SrInAlTe2Se2 (Pnc2)

SrInAlTe2Se2 was modelled from SrInAlTe4 (P4/nbm; itself a constructed crystal) by replacing 50% of the Te by Se in an ordered pattern.

Method
We optimised the atoms and lattice with plane-wave r2SCAN in our DFT code, keeping the symmetry. We then ran the hybrid HSE06 (VASP) on the result. For comparison we relaxed it with PBEsol (our DFT code).

Computing times, on virtual CPUs of a shared AMD EPYC server
Method | k-points | One run
r2SCAN (our DFT code) | 3×3×4 | 1.7 min on 1 CPU
PBEsol (our DFT code) | 3×3×4 | 68 s on 1 CPU
r2SCAN+D3(BJ)-ATM (our DFT code) | 3×3×4 | 53 s on 1 CPU
TASK (VASP) | 3×3×4 | not given
HSE06 (VASP) | 2×2×2 | not given
DD-r2SCANH (VASP) | 2×2×2 | not given
One run is the wall time to compute the 14-atom cell from scratch, at fixed geometry with those k-points, plus any analysis of its bands, orbitals and charges, which differs between methods. One run of DD-r2SCANH (VASP) leaves out the run for its permittivity.

Spin-orbit coupling is left out of the properties listed below, though the crystal holds Te.

Structure
The crystal is orthorhombic (Pnc2). Its primitive cell in extended XYZ format, in Å:
14
Lattice="8.2036 0 0 0 8.1545 0 0 0 6.7948" pbc="T T T"
Al 4.102 8.109 0
Al 0 4.031 0
Sr 0 0.063 0
Sr 4.102 4.141 0
In 4.102 8 3.397
In 0 3.923 3.397
Te 6.753 5.524 1.628
Te 1.45 5.524 5.167
Te 2.651 1.446 5.167
Te 5.552 1.446 1.628
Se 5.449 6.776 5.295
Se 2.755 6.776 1.5
Se 1.347 2.699 1.5
Se 6.856 2.699 5.295

Properties
Band gap (eV): r2SCAN gives 1.48, HSE06 gives 1.88, PBEsol gives 0.91
Formation energy (eV/atom): r2SCAN gives −1.141, PBEsol gives −0.928
Volume per atom (Å³): r2SCAN gives 32.47, PBEsol gives 30.82
Mean static permittivity: r2SCAN gives 10.9
Bulk modulus (GPa): PBEsol gives 27
Harmonic-mean electron mass (m_e): r2SCAN gives 0.263, PBEsol gives 0.221

In r2SCAN the gap is indirect; the valence edge is mainly Te p and Se p.

Stability
At 0 K, r2SCAN finds no imaginary vibration at the zone centre. Its r2SCAN energy of mixing from SrInAlTe4 and SrInAlSe4 in the P4/nbm structure is +20 meV/atom.